Relaxed surfaces of Cu13Ge2 (P-1)

Miller indices refer to the conventional cell with roughly a = 4.5 Å, b = 6.4 Å, c = 6.9 Å, alpha = 70.9°, beta = 83.2°, gamma = 88.1°. A slab's termination, or an adsorbate's site, needn't be the most stable one. Unless it was free, the lattice is the bulk crystal's, which may come from another functional.

A (113) slab (52 Cu and 8 Ge atoms), relaxed in RPBE:
60
Lattice="7.8384 0 0 1.2757 11.4262 0 0 0 20.8494" pbc="T T F"
Ge 3.977 6.803 6.894
Cu 2.718 4.504 7.147
Ge 7.924 9.053 7.07
Cu 1.415 2.18 7.201
Cu 6.626 2.211 7.244
Cu 5.305 4.509 7.239
Cu 7.906 4.511 7.157
Cu 1.386 6.803 7.211
Cu 6.609 6.779 7.194
Cu 2.702 9.062 7.234
Cu 5.304 9.074 7.196
Cu 6.612 11.335 7.249
Cu 4.025 2.2 7.274
Cu 1.39 11.33 7.253
Cu 4.004 11.357 7.281
Ge 1.384 3.759 9.214
Cu 5.332 1.424 9.32
Cu 7.957 1.406 9.307
Cu 2.748 6.047 9.322
Cu 7.953 6.039 9.348
Cu 4.018 8.283 9.316
Cu 5.308 10.563 9.347
Cu 2.724 1.408 9.404
Cu 4.015 3.706 9.389
Cu 6.618 3.728 9.352
Ge 5.33 6.029 9.427
Cu 1.406 8.306 9.402
Cu 6.655 8.309 9.355
Cu 7.933 10.524 9.35
Cu 2.723 10.554 9.369
Ge 6.668 0.619 11.422
Cu 1.437 5.24 11.445
Cu 4.03 9.768 11.448
Cu 1.412 0.6 11.527
Cu 4.045 0.609 11.502
Cu 5.381 2.92 11.497
Cu 7.984 2.942 11.46
Cu 4.042 5.242 11.543
Cu 6.667 5.224 11.529
Cu 2.713 7.52 11.481
Cu 5.341 7.55 11.499
Cu 7.967 7.511 11.502
Cu 1.418 9.791 11.533
Cu 6.619 9.765 11.495
Ge 2.777 2.889 11.636
Cu 6.693 2.139 13.611
Cu 5.373 4.437 13.606
Cu 7.974 4.448 13.575
Cu 2.745 4.468 13.648
Cu 1.432 6.717 13.569
Cu 4.046 6.744 13.596
Cu 6.663 6.739 13.6
Cu 2.734 9.012 13.616
Cu 4.05 11.271 13.638
Cu 1.442 2.144 13.703
Cu 4.093 2.137 13.693
Cu 7.971 8.999 13.654
Cu 6.665 11.295 13.655
Ge 5.35 9.021 13.779
Ge 1.459 11.271 13.955

A (113) slab with H added as an adsorbate (52 Cu, 8 Ge and 1 H atoms), relaxed in RPBE with the first 30 atoms held:
61
Lattice="7.8384 0 0 1.2757 11.4262 0 0 0 20.8494" pbc="T T F"
Ge 3.977 6.803 5.644
Ge 7.924 9.053 5.82
Cu 2.718 4.504 5.897
Cu 7.906 4.511 5.907
Cu 6.609 6.779 5.944
Cu 5.304 9.074 5.946
Cu 1.415 2.18 5.951
Cu 4.025 2.2 6.024
Cu 6.626 2.211 5.994
Cu 5.305 4.509 5.989
Cu 1.386 6.803 5.961
Cu 2.702 9.062 5.984
Cu 1.39 11.33 6.003
Cu 6.612 11.335 5.999
Cu 4.004 11.357 6.031
Ge 1.384 3.759 7.964
Cu 5.332 1.424 8.07
Cu 7.957 1.406 8.057
Cu 4.015 3.706 8.139
Cu 6.618 3.728 8.102
Cu 2.748 6.047 8.072
Cu 7.953 6.039 8.098
Cu 4.018 8.283 8.066
Cu 6.655 8.309 8.105
Cu 7.933 10.524 8.1
Cu 2.723 10.554 8.119
Cu 5.308 10.563 8.097
Cu 2.724 1.408 8.154
Ge 5.33 6.029 8.177
Cu 1.406 8.306 8.152
Ge 6.67 0.66 10.197
Cu 5.378 2.923 10.208
Cu 7.977 2.936 10.234
Cu 1.439 5.241 10.185
Cu 2.711 7.526 10.227
Cu 5.34 7.554 10.247
Cu 4.032 9.771 10.194
Cu 6.622 9.765 10.229
Cu 1.421 0.602 10.255
Cu 4.058 0.625 10.268
Cu 4.052 5.232 10.307
Cu 6.661 5.214 10.289
Cu 7.966 7.513 10.25
Cu 1.414 9.809 10.284
Ge 2.795 2.881 10.417
Cu 7.991 4.463 12.318
Cu 1.427 6.729 12.314
Cu 4.036 6.744 12.342
Cu 6.649 6.73 12.345
Cu 1.446 2.141 12.444
Cu 5.364 4.422 12.402
Cu 2.719 4.485 12.391
Cu 2.731 9.015 12.359
Cu 7.968 8.981 12.392
Cu 4.051 11.273 12.381
Cu 6.669 11.253 12.389
Cu 4.089 2.136 12.522
Cu 6.685 2.148 12.451
Ge 5.341 9.011 12.525
Ge 1.461 11.282 12.685
H 5.402 2.928 13.34

A (113) slab with H added as an adsorbate (52 Cu, 8 Ge and 1 H atoms), relaxed in RPBE with the first 30 atoms held:
61
Lattice="7.8384 0 0 1.2757 11.4262 0 0 0 20.8494" pbc="T T F"
Ge 3.977 6.803 5.644
Ge 7.924 9.053 5.82
Cu 2.718 4.504 5.897
Cu 7.906 4.511 5.907
Cu 6.609 6.779 5.944
Cu 5.304 9.074 5.946
Cu 1.415 2.18 5.951
Cu 4.025 2.2 6.024
Cu 6.626 2.211 5.994
Cu 5.305 4.509 5.989
Cu 1.386 6.803 5.961
Cu 2.702 9.062 5.984
Cu 1.39 11.33 6.003
Cu 6.612 11.335 5.999
Cu 4.004 11.357 6.031
Ge 1.384 3.759 7.964
Cu 5.332 1.424 8.07
Cu 7.957 1.406 8.057
Cu 4.015 3.706 8.139
Cu 6.618 3.728 8.102
Cu 2.748 6.047 8.072
Cu 7.953 6.039 8.098
Cu 4.018 8.283 8.066
Cu 6.655 8.309 8.105
Cu 7.933 10.524 8.1
Cu 2.723 10.554 8.119
Cu 5.308 10.563 8.097
Cu 2.724 1.408 8.154
Ge 5.33 6.029 8.177
Cu 1.406 8.306 8.152
Cu 4.062 0.616 10.243
Ge 6.681 0.627 10.16
Cu 5.39 2.935 10.242
Cu 7.994 2.943 10.199
Cu 1.445 5.247 10.185
Cu 2.722 7.533 10.227
Cu 5.346 7.556 10.238
Cu 4.034 9.786 10.198
Cu 6.627 9.771 10.239
Cu 1.426 0.634 10.312
Cu 4.031 5.242 10.31
Cu 6.693 5.227 10.297
Cu 7.973 7.524 10.253
Cu 1.43 9.81 10.28
Ge 2.789 2.899 10.354
Cu 6.686 2.129 12.337
Cu 1.444 6.761 12.301
Cu 4.053 6.759 12.338
Cu 6.674 6.756 12.345
Cu 4.124 2.135 12.411
Cu 5.385 4.447 12.351
Cu 2.761 4.491 12.429
Cu 7.985 4.464 12.363
Cu 2.743 9.036 12.359
Cu 7.988 9.021 12.397
Cu 4.065 11.287 12.399
Cu 6.677 11.295 12.403
Cu 1.461 2.16 12.514
Ge 5.357 9.026 12.508
Ge 1.486 11.308 12.711
H 1.456 3.732 13.287

A (113) slab with H added as an adsorbate (52 Cu, 8 Ge and 1 H atoms), relaxed in RPBE with the first 30 atoms held:
61
Lattice="7.8384 0 0 1.2757 11.4262 0 0 0 20.8494" pbc="T T F"
Ge 3.977 6.803 5.644
Ge 7.924 9.053 5.82
Cu 2.718 4.504 5.897
Cu 7.906 4.511 5.907
Cu 6.609 6.779 5.944
Cu 5.304 9.074 5.946
Cu 1.415 2.18 5.951
Cu 4.025 2.2 6.024
Cu 6.626 2.211 5.994
Cu 5.305 4.509 5.989
Cu 1.386 6.803 5.961
Cu 2.702 9.062 5.984
Cu 1.39 11.33 6.003
Cu 6.612 11.335 5.999
Cu 4.004 11.357 6.031
Ge 1.384 3.759 7.964
Cu 5.332 1.424 8.07
Cu 7.957 1.406 8.057
Cu 4.015 3.706 8.139
Cu 6.618 3.728 8.102
Cu 2.748 6.047 8.072
Cu 7.953 6.039 8.098
Cu 4.018 8.283 8.066
Cu 6.655 8.309 8.105
Cu 7.933 10.524 8.1
Cu 2.723 10.554 8.119
Cu 5.308 10.563 8.097
Cu 2.724 1.408 8.154
Ge 5.33 6.029 8.177
Cu 1.406 8.306 8.152
Ge 6.675 0.639 10.15
Cu 7.995 2.953 10.234
Cu 1.445 5.243 10.22
Cu 2.716 7.534 10.228
Cu 5.341 7.566 10.242
Cu 4.03 9.785 10.194
Cu 6.618 9.785 10.238
Cu 1.426 0.63 10.305
Cu 4.049 0.641 10.277
Ge 2.789 2.901 10.278
Cu 5.375 2.939 10.272
Cu 4.032 5.246 10.304
Cu 6.672 5.247 10.268
Cu 7.968 7.533 10.251
Cu 1.422 9.811 10.276
Cu 7.952 4.495 12.323
Cu 1.438 6.747 12.312
Cu 4.042 6.767 12.335
Cu 6.666 6.781 12.346
Cu 6.691 2.172 12.363
Cu 2.753 4.484 12.422
Cu 5.398 4.484 12.353
Cu 2.728 9.031 12.359
Cu 7.977 9.039 12.391
Cu 4.058 11.261 12.398
Cu 6.672 11.336 12.392
Cu 1.461 2.173 12.491
Cu 4.086 2.182 12.488
Ge 5.353 9.039 12.52
Ge 1.47 11.333 12.688
H 2.745 3.004 13.328

A (113) slab with OH added as an adsorbate (52 Cu, 8 Ge, 1 H and 1 O atoms), relaxed in RPBE with the first 30 atoms held:
62
Lattice="7.8384 0 0 1.2757 11.4262 0 0 0 20.8494" pbc="T T F"
Ge 3.977 6.803 5.644
Ge 7.924 9.053 5.82
Cu 2.718 4.504 5.897
Cu 7.906 4.511 5.907
Cu 6.609 6.779 5.944
Cu 5.304 9.074 5.946
Cu 1.415 2.18 5.951
Cu 4.025 2.2 6.024
Cu 6.626 2.211 5.994
Cu 5.305 4.509 5.989
Cu 1.386 6.803 5.961
Cu 2.702 9.062 5.984
Cu 1.39 11.33 6.003
Cu 6.612 11.335 5.999
Cu 4.004 11.357 6.031
Ge 1.384 3.759 7.964
Cu 5.332 1.424 8.07
Cu 7.957 1.406 8.057
Cu 4.015 3.706 8.139
Cu 6.618 3.728 8.102
Cu 2.748 6.047 8.072
Cu 7.953 6.039 8.098
Cu 4.018 8.283 8.066
Cu 6.655 8.309 8.105
Cu 7.933 10.524 8.1
Cu 2.723 10.554 8.119
Cu 5.308 10.563 8.097
Cu 2.724 1.408 8.154
Ge 5.33 6.029 8.177
Cu 1.406 8.306 8.152
Cu 4.056 0.613 10.237
Ge 6.678 0.63 10.152
Cu 5.38 2.936 10.229
Cu 7.998 2.948 10.241
Cu 1.441 5.237 10.221
Cu 2.718 7.533 10.215
Cu 7.968 7.525 10.241
Cu 5.348 7.565 10.224
Cu 4.029 9.779 10.19
Cu 6.626 9.776 10.24
Cu 1.426 0.63 10.32
Cu 6.692 5.23 10.289
Cu 4.026 5.252 10.307
Cu 1.424 9.812 10.274
Ge 2.765 2.908 10.393
Cu 6.662 2.105 12.313
Cu 5.381 4.444 12.34
Cu 1.437 6.792 12.282
Cu 4.063 6.809 12.328
Cu 6.654 6.782 12.338
Cu 4.13 2.108 12.378
Cu 7.886 4.534 12.378
Cu 2.73 9.03 12.359
Cu 7.976 9.011 12.398
Cu 4.089 11.23 12.389
Cu 6.677 11.277 12.413
Cu 2.866 4.585 12.452
Ge 5.36 9.02 12.524
Cu 1.44 1.946 12.578
Ge 1.443 11.233 12.724
O 1.455 3.696 13.64
H 1.422 3.763 14.608

A (113) slab with OH added as an adsorbate (52 Cu, 8 Ge, 1 H and 1 O atoms), relaxed in RPBE with the first 30 atoms held:
62
Lattice="7.8384 0 0 1.2757 11.4262 0 0 0 20.8494" pbc="T T F"
Ge 3.977 6.803 5.644
Ge 7.924 9.053 5.82
Cu 2.718 4.504 5.897
Cu 7.906 4.511 5.907
Cu 6.609 6.779 5.944
Cu 5.304 9.074 5.946
Cu 1.415 2.18 5.951
Cu 4.025 2.2 6.024
Cu 6.626 2.211 5.994
Cu 5.305 4.509 5.989
Cu 1.386 6.803 5.961
Cu 2.702 9.062 5.984
Cu 1.39 11.33 6.003
Cu 6.612 11.335 5.999
Cu 4.004 11.357 6.031
Ge 1.384 3.759 7.964
Cu 5.332 1.424 8.07
Cu 7.957 1.406 8.057
Cu 4.015 3.706 8.139
Cu 6.618 3.728 8.102
Cu 2.748 6.047 8.072
Cu 7.953 6.039 8.098
Cu 4.018 8.283 8.066
Cu 6.655 8.309 8.105
Cu 7.933 10.524 8.1
Cu 2.723 10.554 8.119
Cu 5.308 10.563 8.097
Cu 2.724 1.408 8.154
Ge 5.33 6.029 8.177
Cu 1.406 8.306 8.152
Cu 4.055 0.63 10.232
Ge 6.674 0.638 10.155
Cu 7.998 2.939 10.182
Cu 1.461 5.243 10.208
Cu 2.735 7.528 10.248
Cu 7.971 7.524 10.229
Cu 4.036 9.789 10.19
Cu 6.621 9.776 10.234
Cu 1.423 0.616 10.272
Cu 5.386 2.958 10.279
Cu 6.661 5.229 10.292
Cu 4.049 5.256 10.334
Cu 5.337 7.553 10.271
Cu 1.419 9.806 10.265
Ge 2.783 2.941 10.433
Cu 6.723 2.111 12.346
Cu 7.994 4.439 12.303
Cu 1.414 6.752 12.284
Cu 6.709 6.769 12.321
Cu 4.11 2.083 12.421
Cu 5.463 4.369 12.438
Cu 4.055 6.884 12.415
Cu 7.98 9.019 12.391
Cu 2.721 9.063 12.352
Cu 4.063 11.276 12.387
Cu 6.682 11.295 12.399
Cu 1.45 2.122 12.45
Cu 2.687 4.419 12.493
Ge 5.379 9.065 12.526
Ge 1.469 11.285 12.707
O 4.119 5.277 13.724
H 4.13 5.296 14.694

A (113) slab with OH added as an adsorbate (52 Cu, 8 Ge, 1 H and 1 O atoms), relaxed in RPBE with the first 30 atoms held:
62
Lattice="7.8384 0 0 1.2757 11.4262 0 0 0 20.8494" pbc="T T F"
Ge 3.977 6.803 5.644
Ge 7.924 9.053 5.82
Cu 2.718 4.504 5.897
Cu 7.906 4.511 5.907
Cu 6.609 6.779 5.944
Cu 5.304 9.074 5.946
Cu 1.415 2.18 5.951
Cu 4.025 2.2 6.024
Cu 6.626 2.211 5.994
Cu 5.305 4.509 5.989
Cu 1.386 6.803 5.961
Cu 2.702 9.062 5.984
Cu 1.39 11.33 6.003
Cu 6.612 11.335 5.999
Cu 4.004 11.357 6.031
Ge 1.384 3.759 7.964
Cu 5.332 1.424 8.07
Cu 7.957 1.406 8.057
Cu 4.015 3.706 8.139
Cu 6.618 3.728 8.102
Cu 2.748 6.047 8.072
Cu 7.953 6.039 8.098
Cu 4.018 8.283 8.066
Cu 6.655 8.309 8.105
Cu 7.933 10.524 8.1
Cu 2.723 10.554 8.119
Cu 5.308 10.563 8.097
Cu 2.724 1.408 8.154
Ge 5.33 6.029 8.177
Cu 1.406 8.306 8.152
Ge 6.675 0.622 10.141
Cu 8.008 2.943 10.233
Cu 1.455 5.242 10.222
Cu 6.675 5.24 10.248
Cu 2.718 7.537 10.22
Cu 7.968 7.523 10.242
Cu 5.349 7.563 10.235
Cu 4.032 9.777 10.187
Cu 6.62 9.774 10.232
Cu 1.425 0.621 10.31
Cu 4.055 0.636 10.278
Cu 5.373 2.928 10.269
Cu 4.032 5.249 10.309
Cu 1.421 9.8 10.273
Ge 2.793 2.899 10.363
Cu 6.696 2.147 12.336
Cu 5.419 4.482 12.327
Cu 7.947 4.495 12.29
Cu 1.429 6.77 12.309
Cu 4.064 6.806 12.331
Cu 6.672 6.763 12.341
Cu 2.727 9.025 12.363
Cu 7.973 9.009 12.395
Cu 4.069 11.216 12.372
Cu 6.691 11.282 12.385
Cu 1.383 2.052 12.529
Cu 4.164 2.099 12.499
Cu 2.778 4.616 12.453
Ge 5.365 9.018 12.531
Ge 1.448 11.267 12.691
O 2.745 3.019 13.737
H 2.715 3.042 14.707

A (031) slab (52 Cu and 8 Ge atoms), relaxed in RPBE:
60
Lattice="4.5543 0 0 -2.296 19.7484 0 0 0 20.8044" pbc="T T F"
Ge 2.349 17.067 6.917
Ge 0.14 2.504 7.098
Cu 2.417 1.2 7.228
Cu 2.434 3.836 7.222
Cu 0.156 5.152 7.225
Cu 2.43 6.476 7.234
Cu 0.149 7.775 7.222
Cu 2.41 9.094 7.179
Cu 0.144 10.433 7.16
Cu 2.398 11.81 7.167
Cu 0.137 13.099 7.227
Cu 2.383 14.422 7.221
Cu 0.092 15.741 7.184
Cu 0.113 18.358 7.192
Cu -2.162 19.644 7.22
Ge 3.147 10.468 9.212
Cu 0.934 1.178 9.348
Cu 3.201 2.495 9.345
Cu 0.924 3.814 9.3
Cu 3.189 5.182 9.301
Cu 0.933 6.475 9.312
Cu 3.195 7.784 9.338
Cu 0.899 9.112 9.322
Cu 0.907 11.783 9.342
Cu 0.96 17.018 9.326
Cu -1.345 18.325 9.333
Cu -1.367 13.08 9.351
Cu 0.916 14.374 9.371
Ge -1.339 15.698 9.392
Cu 0.912 19.625 9.355
Ge 3.961 3.816 11.412
Cu 1.706 5.141 11.434
Cu -0.586 19.638 11.449
Cu 3.967 1.19 11.471
Cu 1.661 2.497 11.478
Cu -0.565 6.435 11.454
Cu 1.714 7.731 11.463
Cu 1.723 10.402 11.482
Cu -0.573 11.731 11.466
Cu 1.689 13.04 11.492
Cu -0.567 14.332 11.503
Cu 1.698 15.701 11.504
Cu -0.58 17.02 11.46
Cu 1.688 18.337 11.456
Ge -0.525 9.047 11.592
Cu 2.508 1.157 13.613
Cu 2.529 3.774 13.621
Cu 0.239 5.093 13.583
Cu 2.485 6.416 13.577
Cu 0.224 7.705 13.637
Cu 2.478 9.082 13.645
Cu 0.212 10.421 13.625
Cu 2.473 11.74 13.582
Cu 0.192 13.038 13.57
Cu 2.465 14.363 13.579
Cu 0.187 15.679 13.582
Cu 0.205 18.314 13.576
Cu -2.066 19.619 13.585
Ge 2.482 17.011 13.706
Ge 0.272 2.448 13.887

A (031) slab with H added as an adsorbate (104 Cu, 16 Ge and 1 H atoms), relaxed in RPBE with the first 60 atoms held:
121
Lattice="9.1086 0 0 -2.296 19.7484 0 0 0 20.8044" pbc="T T F"
Ge 2.349 17.067 5.667
Ge 6.904 17.067 5.667
Ge 0.14 2.504 5.848
Ge 4.694 2.504 5.848
Cu 2.41 9.094 5.929
Cu 6.964 9.094 5.929
Cu 0.144 10.433 5.91
Cu 4.698 10.433 5.91
Cu 2.398 11.81 5.917
Cu 6.952 11.81 5.917
Cu 0.092 15.741 5.934
Cu 4.647 15.741 5.934
Cu 0.113 18.358 5.942
Cu 4.668 18.358 5.942
Cu 2.417 1.2 5.978
Cu 6.972 1.2 5.978
Cu 2.434 3.836 5.972
Cu 6.989 3.836 5.972
Cu 0.156 5.152 5.975
Cu 4.711 5.152 5.975
Cu 2.43 6.476 5.984
Cu 6.984 6.476 5.984
Cu 0.149 7.775 5.972
Cu 4.703 7.775 5.972
Cu 0.137 13.099 5.977
Cu 4.691 13.099 5.977
Cu 2.383 14.422 5.971
Cu 6.937 14.422 5.971
Cu -2.162 19.644 5.97
Cu 2.392 19.644 5.97
Ge 3.147 10.468 7.962
Ge 7.701 10.468 7.962
Cu 0.934 1.178 8.098
Cu 5.488 1.178 8.098
Cu 3.201 2.495 8.095
Cu 7.756 2.495 8.095
Cu 0.924 3.814 8.05
Cu 5.479 3.814 8.05
Cu 3.189 5.182 8.051
Cu 7.743 5.182 8.051
Cu 0.933 6.475 8.062
Cu 5.487 6.475 8.062
Cu 3.195 7.784 8.088
Cu 7.749 7.784 8.088
Cu 0.899 9.112 8.072
Cu 5.453 9.112 8.072
Cu 0.907 11.783 8.092
Cu 5.462 11.783 8.092
Cu -1.367 13.08 8.101
Cu 3.187 13.08 8.101
Cu 0.916 14.374 8.121
Cu 5.47 14.374 8.121
Ge -1.339 15.698 8.142
Ge 3.216 15.698 8.142
Cu 0.96 17.018 8.076
Cu 5.515 17.018 8.076
Cu -1.345 18.325 8.083
Cu 3.209 18.325 8.083
Cu 0.912 19.625 8.105
Cu 5.466 19.625 8.105
Cu 3.958 1.181 10.219
Cu 8.512 1.179 10.221
Cu 1.652 2.491 10.223
Cu 6.208 2.487 10.224
Ge 3.957 3.796 10.163
Ge 8.506 3.798 10.165
Cu 1.711 5.147 10.202
Cu 6.258 5.133 10.178
Cu -0.555 6.435 10.217
Cu 3.968 6.431 10.222
Cu 1.711 7.73 10.165
Cu 6.262 7.727 10.198
Cu 6.269 10.389 10.228
Cu -0.58 11.734 10.203
Cu 3.977 11.73 10.202
Cu 1.682 13.032 10.238
Cu 6.236 13.035 10.238
Cu -0.59 17.018 10.215
Cu 3.966 17.014 10.215
Cu 1.681 18.33 10.205
Cu 6.234 18.328 10.206
Cu -0.595 19.633 10.199
Cu 3.96 19.63 10.201
Cu 1.719 10.382 10.254
Cu -0.574 14.331 10.251
Cu 3.978 14.327 10.252
Cu 1.69 15.701 10.256
Cu 6.245 15.701 10.256
Ge -0.517 9.027 10.361
Ge 3.996 9.037 10.371
Cu 0.21 5.043 12.311
Cu 4.777 5.086 12.322
Cu 7.041 6.407 12.314
Cu 2.462 11.734 12.325
Cu 7.005 11.739 12.322
Cu 0.178 13.04 12.317
Cu 4.73 13.031 12.316
Cu 2.452 14.36 12.329
Cu 7.006 14.362 12.327
Cu 0.175 15.677 12.336
Cu 4.73 15.672 12.336
Cu 0.195 18.312 12.326
Cu 4.749 18.307 12.329
Cu -2.076 19.608 12.331
Cu 2.478 19.61 12.33
Cu 2.501 1.16 12.361
Cu 7.053 1.152 12.364
Cu 2.521 3.773 12.358
Cu 7.053 3.758 12.369
Cu 2.466 6.427 12.381
Cu 0.228 7.693 12.436
Cu 4.808 7.694 12.373
Cu 7.029 9.077 12.386
Cu 4.744 10.417 12.371
Cu 0.176 10.453 12.363
Cu 2.453 9.075 12.474
Ge 2.468 16.998 12.477
Ge 7.02 16.999 12.479
Ge 0.263 2.429 12.647
Ge 4.813 2.435 12.65
H 1.733 7.73 13.329

A (031) slab with H added as an adsorbate (104 Cu, 16 Ge and 1 H atoms), relaxed in RPBE with the first 60 atoms held:
121
Lattice="9.1086 0 0 -2.296 19.7484 0 0 0 20.8044" pbc="T T F"
Ge 2.349 17.067 5.667
Ge 6.904 17.067 5.667
Ge 0.14 2.504 5.848
Ge 4.694 2.504 5.848
Cu 2.41 9.094 5.929
Cu 6.964 9.094 5.929
Cu 0.144 10.433 5.91
Cu 4.698 10.433 5.91
Cu 2.398 11.81 5.917
Cu 6.952 11.81 5.917
Cu 0.092 15.741 5.934
Cu 4.647 15.741 5.934
Cu 0.113 18.358 5.942
Cu 4.668 18.358 5.942
Cu 2.417 1.2 5.978
Cu 6.972 1.2 5.978
Cu 2.434 3.836 5.972
Cu 6.989 3.836 5.972
Cu 0.156 5.152 5.975
Cu 4.711 5.152 5.975
Cu 2.43 6.476 5.984
Cu 6.984 6.476 5.984
Cu 0.149 7.775 5.972
Cu 4.703 7.775 5.972
Cu 0.137 13.099 5.977
Cu 4.691 13.099 5.977
Cu 2.383 14.422 5.971
Cu 6.937 14.422 5.971
Cu -2.162 19.644 5.97
Cu 2.392 19.644 5.97
Ge 3.147 10.468 7.962
Ge 7.701 10.468 7.962
Cu 0.934 1.178 8.098
Cu 5.488 1.178 8.098
Cu 3.201 2.495 8.095
Cu 7.756 2.495 8.095
Cu 0.924 3.814 8.05
Cu 5.479 3.814 8.05
Cu 3.189 5.182 8.051
Cu 7.743 5.182 8.051
Cu 0.933 6.475 8.062
Cu 5.487 6.475 8.062
Cu 3.195 7.784 8.088
Cu 7.749 7.784 8.088
Cu 0.899 9.112 8.072
Cu 5.453 9.112 8.072
Cu 0.907 11.783 8.092
Cu 5.462 11.783 8.092
Cu -1.367 13.08 8.101
Cu 3.187 13.08 8.101
Cu 0.916 14.374 8.121
Cu 5.47 14.374 8.121
Ge -1.339 15.698 8.142
Ge 3.216 15.698 8.142
Cu 0.96 17.018 8.076
Cu 5.515 17.018 8.076
Cu -1.345 18.325 8.083
Cu 3.209 18.325 8.083
Cu 0.912 19.625 8.105
Cu 5.466 19.625 8.105
Cu 3.958 1.183 10.22
Cu 8.51 1.185 10.22
Cu 1.65 2.489 10.226
Cu 6.205 2.491 10.227
Ge 3.952 3.803 10.169
Ge 8.505 3.809 10.168
Cu 1.697 5.131 10.175
Cu 6.262 5.138 10.179
Cu 3.984 6.424 10.195
Cu -0.559 6.459 10.233
Cu 1.71 7.726 10.204
Cu 6.247 7.733 10.204
Cu 1.718 10.4 10.223
Cu 6.254 10.399 10.224
Cu -0.562 11.7 10.248
Cu 3.977 11.733 10.205
Cu 1.684 13.038 10.236
Cu 6.243 13.033 10.237
Cu -0.573 14.321 10.249
Cu -0.588 17.015 10.214
Cu 3.967 17.017 10.215
Cu 1.68 18.33 10.205
Cu 6.235 18.33 10.206
Cu -0.595 19.631 10.199
Cu 3.96 19.633 10.2
Ge -0.53 9.05 10.304
Cu 3.983 14.329 10.253
Cu 1.69 15.701 10.256
Cu 6.248 15.701 10.255
Ge 3.976 9.042 10.389
Cu 0.223 5.095 12.327
Cu 4.787 5.072 12.325
Cu 2.487 6.379 12.306
Cu 7.031 6.414 12.318
Cu 7.02 11.73 12.326
Cu 2.476 11.763 12.314
Cu 0.184 13.022 12.317
Cu 4.746 13.035 12.317
Cu 2.457 14.369 12.329
Cu 7.013 14.361 12.326
Cu 0.176 15.667 12.334
Cu 4.736 15.674 12.336
Cu 0.194 18.306 12.327
Cu 4.75 18.309 12.328
Cu -2.078 19.615 12.328
Cu 2.479 19.61 12.332
Cu 2.499 1.149 12.359
Cu 7.053 1.153 12.362
Cu 2.515 3.754 12.366
Cu 7.073 3.762 12.365
Cu 0.221 7.71 12.443
Cu 4.764 7.684 12.388
Cu 6.992 9.074 12.35
Cu 0.21 10.401 12.432
Cu 4.745 10.424 12.38
Cu 2.461 9.074 12.466
Ge 2.469 17.002 12.475
Ge 7.023 17.003 12.475
Ge 0.262 2.447 12.648
Ge 4.818 2.436 12.651
H 0.941 9.058 13.321

A (031) slab with H added as an adsorbate (104 Cu, 16 Ge and 1 H atoms), relaxed in RPBE with the first 60 atoms held:
121
Lattice="9.1086 0 0 -2.296 19.7484 0 0 0 20.8044" pbc="T T F"
Ge 2.349 17.067 5.667
Ge 6.904 17.067 5.667
Ge 0.14 2.504 5.848
Ge 4.694 2.504 5.848
Cu 2.41 9.094 5.929
Cu 6.964 9.094 5.929
Cu 0.144 10.433 5.91
Cu 4.698 10.433 5.91
Cu 2.398 11.81 5.917
Cu 6.952 11.81 5.917
Cu 0.092 15.741 5.934
Cu 4.647 15.741 5.934
Cu 0.113 18.358 5.942
Cu 4.668 18.358 5.942
Cu 2.417 1.2 5.978
Cu 6.972 1.2 5.978
Cu 2.434 3.836 5.972
Cu 6.989 3.836 5.972
Cu 0.156 5.152 5.975
Cu 4.711 5.152 5.975
Cu 2.43 6.476 5.984
Cu 6.984 6.476 5.984
Cu 0.149 7.775 5.972
Cu 4.703 7.775 5.972
Cu 0.137 13.099 5.977
Cu 4.691 13.099 5.977
Cu 2.383 14.422 5.971
Cu 6.937 14.422 5.971
Cu -2.162 19.644 5.97
Cu 2.392 19.644 5.97
Ge 3.147 10.468 7.962
Ge 7.701 10.468 7.962
Cu 0.934 1.178 8.098
Cu 5.488 1.178 8.098
Cu 3.201 2.495 8.095
Cu 7.756 2.495 8.095
Cu 0.924 3.814 8.05
Cu 5.479 3.814 8.05
Cu 3.189 5.182 8.051
Cu 7.743 5.182 8.051
Cu 0.933 6.475 8.062
Cu 5.487 6.475 8.062
Cu 3.195 7.784 8.088
Cu 7.749 7.784 8.088
Cu 0.899 9.112 8.072
Cu 5.453 9.112 8.072
Cu 0.907 11.783 8.092
Cu 5.462 11.783 8.092
Cu -1.367 13.08 8.101
Cu 3.187 13.08 8.101
Cu 0.916 14.374 8.121
Cu 5.47 14.374 8.121
Ge -1.339 15.698 8.142
Ge 3.216 15.698 8.142
Cu 0.96 17.018 8.076
Cu 5.515 17.018 8.076
Cu -1.345 18.325 8.083
Cu 3.209 18.325 8.083
Cu 0.912 19.625 8.105
Cu 5.466 19.625 8.105
Cu 3.956 1.179 10.222
Cu 8.51 1.182 10.22
Cu 1.65 2.484 10.226
Cu 6.202 2.484 10.228
Ge 3.949 3.801 10.172
Ge 8.502 3.802 10.169
Cu 1.698 5.126 10.177
Cu 6.251 5.126 10.175
Cu -0.569 6.431 10.223
Cu 3.98 6.421 10.194
Cu 1.696 7.722 10.225
Cu 6.279 7.724 10.23
Ge -0.528 9.034 10.232
Cu 6.284 10.386 10.249
Cu -0.575 11.712 10.232
Cu 3.977 11.721 10.2
Cu 1.683 13.034 10.236
Cu 6.235 13.037 10.232
Cu -0.589 17.013 10.213
Cu 3.964 17.015 10.215
Cu 1.678 18.327 10.206
Cu 6.233 18.329 10.206
Cu -0.596 19.628 10.2
Cu 3.959 19.629 10.2
Ge 4.029 9.03 10.309
Cu 1.701 10.39 10.251
Cu -0.573 14.324 10.251
Cu 3.979 14.326 10.251
Cu 1.69 15.699 10.257
Cu 6.244 15.703 10.254
Cu 0.222 5.084 12.329
Cu 4.766 5.066 12.325
Cu 2.464 6.405 12.314
Cu 7.011 6.365 12.319
Cu 2.457 11.726 12.317
Cu 7 11.768 12.316
Cu 0.183 13.021 12.314
Cu 4.725 13.028 12.312
Cu 2.452 14.357 12.327
Cu 7.007 14.368 12.326
Cu 0.178 15.665 12.337
Cu 4.73 15.671 12.334
Cu 0.192 18.301 12.327
Cu 4.747 18.304 12.329
Cu -2.078 19.609 12.332
Cu 2.477 19.605 12.332
Cu 2.499 1.144 12.361
Cu 7.053 1.145 12.362
Cu 7.066 3.747 12.369
Cu 2.509 3.753 12.368
Cu 0.196 7.706 12.419
Cu 4.771 7.681 12.368
Cu 2.5 9.064 12.371
Cu 7.029 9.057 12.408
Cu 0.19 10.392 12.405
Cu 4.754 10.413 12.356
Ge 2.466 16.996 12.483
Ge 7.022 16.999 12.475
Ge 0.262 2.438 12.652
Ge 4.815 2.429 12.655
H -0.552 9.065 13.277
